Relaxed surfaces of Ni2Te (P-3m1)

Miller indices refer to the conventional cell with roughly a = 4.0 Å, c = 7.7 Å. A slab's termination, or an adsorbate's site, needn't be the most stable one. Unless it was free, the lattice is the bulk crystal's, which may come from another functional.

A (0001) slab (4 Ni and 2 Te atoms), relaxed in RPBE:
6
Lattice="3.9926 0 0 -1.9963 3.4577 0 0 0 18.6783" pbc="T T F"
Te 0 2.305 7.113
Ni 0 0 8.093
Ni 1.996 1.153 8.923
Ni 0 2.305 9.755
Ni 0 0 10.585
Te 1.996 1.153 11.566

A (0001) slab with CO added as an adsorbate (1 C, 12 Ni, 1 O and 6 Te atoms), relaxed in RPBE with the first 9 atoms held:
20
Lattice="0 6.9155 0 -5.989 3.4577 0 0 0 18.6783" pbc="T T F"
Te -3.993 2.305 5.863
Te 0 2.305 5.863
Te -1.996 5.763 5.863
Ni 0 0 6.843
Ni -1.996 3.458 6.843
Ni -3.993 6.915 6.843
Ni -1.996 1.153 7.673
Ni -3.993 4.61 7.673
Ni 0 4.61 7.673
Ni -3.992 2.305 8.507
Ni 0 2.305 8.507
Ni -1.997 5.763 8.502
Ni -1.996 3.46 9.333
Ni -3.99 6.914 9.334
Ni -0.003 6.914 9.333
Te -1.996 1.155 10.315
Te -3.995 4.609 10.314
Te -5.987 8.067 10.315
O -1.876 6.031 14.664
C -2.638 5.192 14.793

A (0001) slab with CO added as an adsorbate (1 C, 12 Ni, 1 O and 6 Te atoms), relaxed in RPBE with the first 9 atoms held:
20
Lattice="0 6.9155 0 -5.989 3.4577 0 0 0 18.6783" pbc="T T F"
Te -3.993 2.305 5.863
Te 0 2.305 5.863
Te -1.996 5.763 5.863
Ni 0 0 6.843
Ni -1.996 3.458 6.843
Ni -3.993 6.915 6.843
Ni -1.996 1.153 7.673
Ni -3.993 4.61 7.673
Ni 0 4.61 7.673
Ni 0 2.024 8.753
Ni -4.236 2.446 8.754
Ni -1.753 5.903 8.754
Ni -1.996 3.458 9.205
Ni -3.992 6.915 9.205
Te -2.137 1.234 10.29
Te 0 4.448 10.29
Te -3.852 4.692 10.29
Ni 0 0 10.703
C 0 0 12.477
O 0 0.001 13.637
